Relaxed point defects in Mg2NaInTe4 (Pmn21)

Each is one defect in a periodic cell, named by the atoms that it adds and removes. Nearby atoms may have rearranged, and its site needn't be the most stable one. Unless it was free, the lattice is the bulk crystal's, which may come from another functional.

In in place of one Te atom (In7Mg12Na6Te23, charge -1), relaxed in r2SCAN+rVV10:
48
Lattice="0 7.9387 -7.5586 9.4753 0 -7.5586 -9.4753 -7.9387 -7.5586" pbc="T T T"
Te -0.05 -1.488 -19.563
In 0.81 1.102 -18.534
Te 0.003 -6.405 -16.323
Te -2.44 -2.754 -16.104
Te -4.619 1.218 -16.096
Te 7.028 5.348 -16.107
Te 4.63 1.295 -16.034
Te -0.029 1.407 -15.792
In -4.694 -1.434 -15.162
Mg -2.226 -5.31 -15.053
Mg -2.412 2.62 -15.053
Na 0.069 -1.487 -14.96
Mg 2.336 2.607 -15.004
In 1.63 -4.807 -12.777
Te -1.501 -5.144 -12.366
Te -4.729 -1.616 -12.355
Te 7.051 2.576 -12.448
Te 4.682 -1.467 -12.342
Te -2.533 2.722 -12.251
Te 2.226 2.75 -12.222
Te 4.777 6.43 -12.18
Te 0.025 -1.138 -11.927
Na -4.274 -6.46 -11.68
Na -5.241 1.334 -11.575
Mg -7.152 -2.79 -11.452
Mg -2.272 -2.635 -11.37
In -0.155 1.566 -11.328
Mg 7.109 5.122 -11.333
Mg 2.311 5.381 -11.337
Mg 2.329 -2.61 -11.21
Na 4.647 1.301 -11.129
Te -6.963 -2.749 -8.66
Te -2.515 -2.734 -8.57
Te -0.055 1.708 -8.518
Te 2.441 5.304 -8.539
Te 2.534 -2.701 -8.43
Te 4.808 1.341 -8.1
Mg -7.018 -5.461 -7.81
Na -0.022 -1.222 -7.814
Mg -2.524 2.696 -7.673
In -4.775 -1.396 -7.601
Mg 2.38 2.701 -7.542
In 4.769 -1.402 -7.416
Na 0.025 6.768 -7.427
Te 2.314 2.509 -4.775
Te -0.05 -1.378 -4.733
In -0.106 1.321 -3.964
Mg -2.427 -2.572 -3.808

In in place of one Te atom (In7Mg12Na6Te23, charge -3), relaxed in r2SCAN+rVV10:
48
Lattice="0 7.9387 -7.5586 9.4753 0 -7.5586 -9.4753 -7.9387 -7.5586" pbc="T T T"
Te -0.02 -1.337 -19.841
In 0.162 1.358 -18.701
Te -0.007 -6.22 -16.21
Te 2.427 -2.536 -16.221
Te -2.297 -2.261 -16.161
Te -4.774 1.324 -16.141
Te 6.837 5.258 -16.112
In 0.04 1.905 -15.986
Te 5.01 1.271 -15.769
Mg -2.286 -4.881 -15.201
In -4.73 -1.301 -15.162
Na 0.21 -0.912 -14.959
Mg -2.472 2.478 -15.021
Mg 2.526 1.954 -14.796
Te 2.323 -5.36 -12.65
Te -2.053 -5.191 -12.474
Te 4.709 6.247 -12.46
Te -4.718 -1.532 -12.344
Te 7.213 2.695 -12.315
Te 4.631 -1.662 -12.238
Te -2.305 2.6 -12.186
Te 2.325 2.689 -12.092
Te -0.027 -1.327 -11.961
Na -4.511 -6.745 -11.734
Mg -7.178 -2.618 -11.472
Mg 7.104 5.366 -11.407
Mg 2.236 -2.951 -11.324
Mg -2.385 -2.749 -11.278
Mg 2.414 5.375 -11.27
Na 4.802 1.194 -11.199
Na -4.887 1.301 -11.193
In 0.036 1.387 -11.224
Te 1.81 -3.648 -8.68
Te -2.559 -2.864 -8.476
Te 2.389 5.422 -8.473
Te 0.166 1.492 -8.407
Te 4.952 1.66 -8.255
In 4.085 -1.384 -7.945
Mg -7.046 -5.187 -7.81
Na -0.233 6.812 -7.709
Na 0.046 -1.47 -7.649
Mg 2.561 2.77 -7.624
In -4.714 -1.435 -7.515
Mg -2.18 2.76 -7.546
Te 2.353 2.669 -4.798
Te -0.011 -1.316 -4.556
In 0.034 1.428 -3.858
Mg -2.373 -2.695 -3.712

In in place of one Te atom (In7Mg12Na6Te23, charge +2, atomic moments summing to 0.5 μB), relaxed in r2SCAN+rVV10:
48
Lattice="0 7.9387 -7.5586 9.4753 0 -7.5586 -9.4753 -7.9387 -7.5586" pbc="T T T"
Te -0.048 -1.304 -19.657
In 0.255 1.389 -18.846
Te 2.379 -2.671 -16.117
Te 0.071 1.763 -16.067
Te 0.068 -6.369 -16.025
Te -2.42 -2.699 -16.043
Te 4.734 1.266 -16.017
Te 6.999 5.193 -16.037
Te -4.664 1.256 -15.732
Mg -2.432 -5.319 -15.162
Na -0.046 -1.061 -15.225
In -4.735 -1.497 -15.066
Mg 2.5 2.593 -14.995
Mg -2.349 2.685 -15.031
In 0.998 -4.375 -13.498
Te -2.029 -5.143 -12.4
Te 4.716 -1.812 -12.379
Te -4.771 -1.481 -12.262
Te 7.244 2.647 -12.337
Te -2.27 2.602 -12.239
Te 2.385 2.584 -12.216
Te 4.739 6.318 -12.18
Te 0.008 -1.308 -12.13
Na -5.059 1.491 -11.604
Mg -7.178 -2.596 -11.407
Na -4.316 -6.747 -11.275
Mg -2.391 -2.589 -11.311
Na 4.877 1.077 -11.332
In 0.048 1.434 -11.251
Mg 7.127 5.231 -11.273
Mg 2.375 5.188 -11.214
Mg 2.385 -2.078 -11.002
Mg -6.868 -5.382 -9.145
Te -2.519 -2.708 -8.546
Te 2.478 -2.705 -8.371
Te 0.062 1.497 -8.446
Te 2.471 5.15 -8.418
Te 4.759 1.201 -8.277
In -4.772 -1.404 -7.623
Mg -2.381 2.56 -7.587
Na 0.002 6.617 -7.566
Na -0.069 -1.349 -7.456
In 4.784 -1.468 -7.404
Mg 2.466 2.549 -7.447
Te 2.387 2.569 -4.512
Te 0.021 -1.399 -4.425
In -0.054 1.301 -3.756
Mg -2.34 -2.733 -3.694

In in place of one Mg atom (In7Mg11Na6Te24, charge -1), relaxed in r2SCAN+rVV10:
48
Lattice="0 7.9387 -7.5586 9.4753 0 -7.5586 -9.4753 -7.9387 -7.5586" pbc="T T T"
Te -0.128 -1.297 -19.777
In -0.051 1.324 -18.699
Te 2.266 -1.722 -16.517
Te 0.307 -6.168 -16.052
Te -2.375 -2.903 -16.132
Te -4.555 1.055 -16.143
Te 7.121 5.354 -16.137
Te -0.092 1.693 -15.921
Te 4.877 1.514 -15.788
In -4.618 -1.542 -15.258
Mg -2.207 -5.458 -15.071
Mg -2.556 2.618 -15.058
Mg 2.405 2.639 -15.122
Na -0.227 -1.175 -14.965
Te -4.71 -1.579 -12.465
Te 4.646 -1.637 -12.381
Te 2.125 -5.363 -12.294
Te -2.271 -5.325 -12.29
Te 2.201 2.591 -12.325
Te 7.243 2.581 -12.308
Te 4.716 6.16 -12.328
Te -2.398 2.63 -12.249
Te -0.061 -1.38 -11.974
Na -4.751 -6.814 -11.582
Mg -7.163 -2.566 -11.568
Mg 2.273 5.197 -11.354
Mg 2.306 -2.788 -11.323
Mg -2.449 -2.732 -11.33
Na 4.715 1.208 -11.335
In -0.088 1.356 -11.324
Mg 7.154 5.18 -11.34
Na -4.929 1.172 -11.226
Te 2.507 5.155 -8.581
Te -2.661 -2.708 -8.538
Te 2.474 -2.684 -8.534
Te 0.043 1.503 -8.521
Te 4.835 1.228 -8.272
Na 0.168 6.837 -7.679
In -6.513 -4.606 -7.608
Na -0.104 -1.385 -7.597
In -4.841 -1.224 -7.626
Mg 2.453 2.57 -7.575
In 4.78 -1.485 -7.548
Mg -2.223 2.773 -7.527
Te 2.288 2.694 -4.793
Te -0.014 -1.293 -4.526
Mg -2.393 -2.65 -3.827
In 0.059 1.42 -3.669

Mg in place of one Na atom (In12Mg25Na11Te48, charge +1), relaxed in r2SCAN+rVV10:
96
Lattice="9.4753 7.9387 -7.5586 -9.4753 7.9387 -7.5586 0 15.8774 7.5586" pbc="T T T"
Te -0.002 14.602 -12.119
Mg -2.342 13.254 -11.34
Mg 2.338 13.254 -11.341
In -0.002 17.297 -11.346
Te -0.001 9.489 -8.587
Te -2.467 13.184 -8.552
Te 2.466 13.184 -8.552
Te -0.001 17.465 -8.547
Te -2.331 21.232 -8.496
Te 2.327 21.23 -8.496
Te -0.002 25.222 -8.485
Te -4.749 9.221 -8.318
Te 4.748 9.221 -8.317
Te -4.716 17.189 -8.307
Te 4.715 17.189 -8.308
Mg -2.393 10.572 -7.584
Mg 2.392 10.572 -7.585
Na -0.001 14.61 -7.574
Mg -2.363 18.542 -7.56
Mg 2.363 18.54 -7.56
Mg -0.001 22.553 -7.567
Na 0.002 30.516 -7.599
Mg -7.076 10.603 -7.548
Mg 7.075 10.603 -7.546
In -4.726 14.474 -7.549
In 4.724 14.474 -7.548
Te -4.737 6.332 -4.775
Te 4.732 6.334 -4.774
Te -2.271 10.626 -4.792
Te 2.264 10.627 -4.793
Te -2.256 18.571 -4.779
Te 2.252 18.57 -4.779
Te -2.291 26.52 -4.777
Te 2.285 26.52 -4.779
Te -7.197 10.637 -4.745
Te 7.193 10.636 -4.744
Te -4.752 14.286 -4.746
Te 4.748 14.285 -4.745
Te -7.22 18.572 -4.738
Te 7.218 18.572 -4.739
Te -4.738 22.233 -4.743
Te 4.734 22.232 -4.745
Te -0.004 22.565 -4.725
Te -0.004 6.663 -4.511
Te -0.003 14.584 -4.53
Mg -2.345 5.293 -3.777
Mg 2.338 5.297 -3.777
Na -4.726 9.185 -3.797
Na 4.717 9.188 -3.797
In -0.003 9.372 -3.777
Mg -7.154 13.241 -3.788
Mg -2.352 13.222 -3.796
Mg 2.347 13.223 -3.796
Mg 7.15 13.24 -3.787
Na -4.725 17.149 -3.826
Na 4.725 17.149 -3.827
In -0.002 17.283 -3.762
Mg -7.161 21.19 -3.787
Mg -2.339 21.167 -3.82
Mg 2.334 21.167 -3.823
Mg 7.156 21.19 -3.785
Na -4.763 25.101 -3.787
Na 4.754 25.094 -3.784
In -0.003 25.281 -3.822
Te -0.001 1.623 -0.978
Te -2.483 5.264 -0.986
Te 2.481 5.263 -0.987
Te -0.001 9.585 -0.978
Te -2.571 13.177 -1.002
Te 2.569 13.176 -1.001
Te -0.001 17.447 -0.97
Te -7.02 21.108 -1.001
Te -2.456 21.149 -1.036
Te 2.454 21.148 -1.038
Te 7.019 21.111 -0.998
Te -4.739 17.193 -0.788
Te 4.737 17.193 -0.786
Na -0.001 6.705 -0.07
Na -0.001 14.55 -0.083
Mg -2.409 10.588 0.018
Mg 2.408 10.587 0.019
In -4.776 14.523 0.032
In 4.772 14.523 0.034
Mg -7.077 18.516 0
Mg 7.074 18.518 0.002
Mg -2.383 18.551 -0.018
Mg 2.38 18.552 -0.017
In -4.74 22.394 -0.012
In 4.737 22.394 -0.01
Na -0.001 22.539 0.029
Te -2.274 18.579 2.771
Te 2.26 18.584 2.771
Te -0.002 6.639 2.97
Te -0.003 14.619 2.977
In -0.002 9.313 3.769
In -0.006 17.316 3.78

In in place of one Mg atom (In13Mg23Na12Te48, charge +1), relaxed in r2SCAN+rVV10:
96
Lattice="9.4753 7.9387 -7.5586 -9.4753 7.9387 -7.5586 0 15.8774 7.5586" pbc="T T T"
Te 0.01 14.58 -12.113
Mg -2.342 13.225 -11.363
Mg 2.345 13.212 -11.338
In -0.039 17.257 -11.325
Te -2.474 13.187 -8.569
Te 2.476 13.182 -8.555
Te -2.466 21.124 -8.556
Te 2.478 21.119 -8.565
Te -0.01 9.528 -8.546
Te 0.013 17.469 -8.544
Te 0 25.409 -8.543
Te -4.755 9.212 -8.354
Te 4.755 9.224 -8.327
Te -4.743 17.162 -8.346
Te 4.742 17.16 -8.321
In -7.085 10.609 -7.557
Mg -2.376 10.61 -7.554
Mg 2.398 10.581 -7.575
Mg 7.067 10.61 -7.56
Na 0.009 14.599 -7.587
Mg -2.395 18.529 -7.569
Mg 2.413 18.527 -7.552
Na 0.004 22.551 -7.59
Na 0.001 30.426 -7.572
In -4.684 14.495 -7.523
In 4.736 14.462 -7.55
Te -4.74 6.345 -4.757
Te 4.738 6.35 -4.758
Te -2.268 10.631 -4.781
Te 2.272 10.63 -4.788
Te 7.222 10.642 -4.783
Te 4.743 14.277 -4.759
Te -7.206 18.558 -4.785
Te -2.264 18.56 -4.784
Te 2.267 18.566 -4.77
Te 7.21 18.563 -4.782
Te -4.732 22.217 -4.771
Te 4.735 22.22 -4.77
Te -2.254 26.509 -4.783
Te 2.272 26.503 -4.786
Te -7.187 10.623 -4.747
Te -4.729 14.278 -4.747
Te 0.003 14.593 -4.559
Te 0.001 22.531 -4.553
Te 0.002 6.659 -4.548
Na -4.72 25.075 -3.866
Mg -2.331 5.293 -3.79
Mg 2.336 5.291 -3.842
Na -4.687 9.182 -3.778
Na 4.743 9.213 -3.825
In 0.009 9.364 -3.787
Mg -2.32 13.229 -3.78
Mg 2.339 13.23 -3.793
Mg 7.138 13.243 -3.778
Mg -7.143 13.289 -3.779
Na 4.74 17.144 -3.813
Na -4.734 17.154 -3.809
In 0 17.288 -3.777
Mg -7.124 21.159 -3.813
Mg -2.336 21.164 -3.804
Mg 2.339 21.17 -3.793
Mg 7.121 21.159 -3.791
Na 4.728 25.07 -3.809
In 0.006 25.226 -3.787
Te 0.014 1.541 -0.998
Te -2.469 5.251 -1.004
Te 2.464 5.29 -0.997
Te 0.006 9.54 -0.994
Te -2.466 13.187 -0.999
Te 2.471 13.193 -1.005
Te -0.003 17.48 -0.979
Te -7.016 21.111 -1.019
Te -2.472 21.148 -1.002
Te 2.474 21.127 -0.999
Te 7 21.125 -1.001
Te -4.732 17.161 -0.776
Te 4.745 17.157 -0.774
Na -0.045 6.707 -0.016
Mg -2.392 10.589 -0.01
Mg 2.394 10.6 -0.012
In -4.731 14.463 -0.004
In 4.74 14.46 -0.009
Na 0.001 14.618 -0.032
Mg -7.075 18.507 -0.016
Mg -2.401 18.53 -0.014
Mg 2.407 18.521 -0.033
Mg 7.079 18.522 -0.015
In -4.762 22.338 0.017
In 4.738 22.4 -0.002
Na 0.013 22.549 -0.03
Te -2.272 18.566 2.789
Te 2.29 18.566 2.772
Te -0.003 6.66 3.002
Te -0.002 14.582 3.015
In 0.017 17.286 3.699
In 0 9.361 3.782

Mg in place of one In atom (In11Mg25Na12Te48, charge -1), relaxed in r2SCAN+rVV10:
96
Lattice="9.4753 7.9387 -7.5586 -9.4753 7.9387 -7.5586 0 15.8774 7.5586" pbc="T T T"
Te 0.004 14.599 -12.071
Mg -2.279 13.24 -11.365
Mg 2.283 13.237 -11.366
Mg 0.001 17.277 -11.331
Te -2.471 13.186 -8.563
Te 2.476 13.186 -8.564
Te 0.003 17.478 -8.564
Te -2.473 21.113 -8.564
Te 2.475 21.114 -8.566
Te 0.003 9.53 -8.535
Te 0.003 25.409 -8.538
Te -4.74 9.218 -8.333
Te 4.745 9.219 -8.331
Te -4.725 17.164 -8.324
Te 4.727 17.164 -8.324
Mg -2.407 10.59 -7.567
Mg 2.411 10.59 -7.568
In -4.734 14.46 -7.55
Na 0.005 14.649 -7.611
Mg -2.338 18.495 -7.58
Mg 2.341 18.496 -7.582
Na 0.001 22.537 -7.59
Mg -7.076 10.592 -7.507
Mg 7.082 10.591 -7.503
In 4.738 14.461 -7.548
Na 0.003 30.487 -7.512
Te -7.247 10.608 -4.781
Te -2.278 10.615 -4.77
Te 2.276 10.615 -4.771
Te 7.245 10.606 -4.778
Te -4.739 14.304 -4.751
Te -7.216 18.568 -4.78
Te -2.278 18.572 -4.771
Te 2.276 18.572 -4.773
Te 7.213 18.569 -4.777
Te -4.742 22.22 -4.764
Te 4.739 22.221 -4.765
Te -2.285 26.488 -4.773
Te 2.285 26.485 -4.775
Te -4.751 6.336 -4.748
Te 4.752 6.334 -4.748
Te 4.736 14.303 -4.748
Te 0 6.651 -4.55
Te -0.001 14.582 -4.551
Te -0.001 22.539 -4.543
Mg -2.348 5.291 -3.788
Mg 2.347 5.291 -3.792
Na -4.8 9.224 -3.821
Na 4.793 9.222 -3.82
In -0.001 9.356 -3.78
Mg -7.133 13.159 -3.819
Mg -2.349 13.228 -3.795
Mg 2.346 13.227 -3.795
Mg 7.13 13.158 -3.816
Na -4.742 17.154 -3.81
Na 4.736 17.154 -3.81
In 0 17.294 -3.809
Mg -7.138 21.166 -3.785
Mg -2.341 21.165 -3.788
Mg 2.338 21.164 -3.791
Mg 7.134 21.167 -3.783
Na -4.747 25.075 -3.803
Na 4.744 25.074 -3.8
In 0 25.247 -3.782
Te 0.003 1.59 -0.977
Te -2.472 5.242 -1.003
Te 2.475 5.244 -1.008
Te 0.002 9.524 -0.974
Te -2.471 13.187 -0.998
Te 2.474 13.189 -0.998
Te 0.003 17.472 -0.996
Te -7.007 21.128 -0.997
Te -2.478 21.129 -0.995
Te 2.483 21.13 -0.999
Te 7.01 21.129 -0.995
Te -4.735 17.164 -0.769
Te 4.741 17.164 -0.769
Na 0.003 6.651 -0.014
Mg -2.408 10.579 -0.012
Mg 2.41 10.58 -0.014
In -4.754 14.457 -0.009
In 4.757 14.458 -0.008
Na 0.001 14.612 -0.03
Mg -7.075 18.528 -0.001
Mg -2.395 18.526 -0.013
Mg 2.401 18.527 -0.016
Mg 7.081 18.529 0.001
In -4.746 22.409 0.017
In 4.75 22.41 0.018
Na 0.005 22.542 -0.029
Te -2.265 18.563 2.775
Te 2.262 18.563 2.772
Te -0.002 6.641 3.027
Te -0.002 14.591 3.007
In -0.001 9.331 3.776
In -0.001 17.292 3.803

Na in place of one Mg atom (In12Mg23Na13Te48, charge -1), relaxed in r2SCAN+rVV10:
96
Lattice="9.4753 7.9387 -7.5586 -9.4753 7.9387 -7.5586 0 15.8774 7.5586" pbc="T T T"
Te -0.005 14.611 -12.066
Mg -2.331 13.238 -11.318
Mg 2.328 13.233 -11.346
In 0.03 17.319 -11.267
Te 0.049 9.528 -8.536
Te -2.487 13.18 -8.535
Te 2.472 13.194 -8.548
Te -0.023 17.454 -8.46
Te -2.46 21.14 -8.548
Te 2.468 21.143 -8.496
Te 0.007 25.416 -8.533
Te -4.553 9.144 -8.408
Te 4.708 9.221 -8.321
Te -4.704 17.204 -8.301
Te 4.742 17.161 -8.31
Na -7.025 10.582 -7.599
Mg -2.357 10.561 -7.568
Mg 7.056 10.558 -7.557
In -4.777 14.477 -7.584
In 4.746 14.461 -7.55
Na -0.015 14.589 -7.571
Mg 2.394 18.521 -7.564
Na 0 22.562 -7.578
Na 0.014 30.477 -7.555
Mg 2.408 10.596 -7.55
Mg -2.395 18.548 -7.529
Te -4.737 6.294 -4.773
Te 4.75 6.339 -4.769
Te -2.271 10.624 -4.766
Te 2.263 10.616 -4.759
Te 7.212 10.608 -4.753
Te -4.75 14.281 -4.77
Te -7.213 18.563 -4.774
Te 2.272 18.558 -4.764
Te 7.212 18.562 -4.768
Te -4.741 22.203 -4.757
Te -2.256 26.519 -4.778
Te 2.271 26.501 -4.775
Te 4.737 14.275 -4.749
Te -2.271 18.562 -4.742
Te 4.75 22.219 -4.731
Te -0.029 6.655 -4.577
Te -7.184 10.612 -4.627
Te -0.007 14.577 -4.531
Te 0.003 22.535 -4.542
Mg -2.344 5.27 -3.78
Mg 2.333 5.318 -3.791
Na -4.732 9.145 -3.807
Na 4.739 9.193 -3.779
In -0.013 9.339 -3.771
Mg -2.367 13.224 -3.787
Mg 2.338 13.219 -3.781
Mg 7.139 13.206 -3.783
Na -4.754 17.125 -3.808
Na 4.75 17.137 -3.796
In 0.003 17.281 -3.77
Mg -7.147 21.164 -3.772
Mg -2.335 21.167 -3.775
Mg 2.341 21.163 -3.779
Mg 7.162 21.169 -3.783
Na -4.743 25.087 -3.839
Na 4.746 25.087 -3.791
In 0.003 25.237 -3.77
Mg -7.121 13.193 -3.736
Te 2.42 5.428 -1.056
Te -0.125 1.529 -0.99
Te -2.471 5.236 -0.982
Te -0.007 9.549 -0.974
Te -2.479 13.189 -0.99
Te 2.474 13.181 -0.993
Te 0.022 17.446 -0.975
Te -2.431 21.049 -1.006
Te -6.968 21.132 -0.988
Te 2.479 21.12 -0.989
Te 7.012 21.116 -0.997
Te -4.742 17.151 -0.773
Te 4.738 17.158 -0.756
Na -0.025 6.697 0.011
Mg -2.401 10.59 0.001
Mg 2.408 10.574 -0.008
In -4.734 14.468 0.032
In 4.739 14.454 0.01
Na 0.001 14.597 -0.034
Mg -7.067 18.538 -0.007
Mg -2.387 18.485 -0.015
Mg 2.398 18.525 0.024
Mg 7.081 18.524 -0.003
In -4.662 22.4 -0.02
In 4.751 22.403 0.003
Na -0.01 22.542 -0.047
Te -2.284 18.564 2.752
Te 2.222 18.567 2.805
Te 0.011 6.638 3.048
Te 0.009 14.581 2.98
In 0.003 9.339 3.787
In -0.056 17.275 3.823
